Relaxed point defects in CaZn11 (I41/amd)

Each is one defect in a periodic cell, named by the atoms that it adds and removes. Nearby atoms may have rearranged, and its site needn't be the most stable one. Unless it was free, the lattice is the bulk crystal's, which may come from another functional.

One interstitial H atom (Ca4HZn44), relaxed in r2SCAN with the lattice free:
49
Lattice="-0.0029 -10.5158 0.003 5.2728 -15.7733 3.3744 -21.096 31.5417 -0.0153" pbc="T T T"
Zn -3.086 -1.364 0.447
Zn -13.629 9.148 0.45
Zn -7.446 9.161 0.44
Zn -17.999 17.101 0.447
Zn -18.027 19.648 0.448
Zn -3.104 -3.931 0.453
Zn -7.466 6.592 0.468
Zn -13.623 17.103 0.463
Zn -15.804 13.206 0.672
Ca -0.005 -2.628 0.846
Zn -5.28 2.606 0.822
Ca -10.539 7.867 0.816
Zn -11.807 4.799 1.15
Zn -1.303 -10.056 1.192
Zn 1.255 -10.08 1.187
Zn -1.303 -5.753 1.197
Zn 1.275 -5.722 1.182
Zn -9.244 4.764 1.183
Zn -11.796 10.934 1.175
Zn -9.235 10.961 1.198
Zn -13.075 13.133 1.628
Zn -2.672 -7.908 1.68
Zn 2.552 -7.897 1.653
Zn -7.893 2.605 1.66
Zn -4.003 -5.724 2.149
Zn -3.99 0.424 2.141
Zn -6.554 0.453 2.118
Zn -6.57 4.779 2.13
Zn -17.165 10.901 2.136
Zn -14.482 10.931 2.127
Zn -17.111 15.301 2.131
Zn -14.51 15.296 2.126
H -15.832 12.197 2.201
Zn -0.035 -7.901 2.507
Ca -5.271 -2.65 2.495
Zn -10.513 2.596 2.495
Ca -15.821 7.867 2.498
Zn 2.167 -14.45 2.885
Zn -2.173 -11.874 2.879
Zn 2.127 -11.89 2.897
Zn -8.401 -3.953 2.903
Zn -2.164 -3.934 2.87
Zn -8.35 -1.361 2.873
Zn -12.693 6.557 2.903
Zn -12.69 9.14 2.886
Zn 0.003 -15.804 3.347
Zn -10.55 5.168 3.323
Zn -0.014 -10.508 3.358
Zn -10.534 0.03 3.365
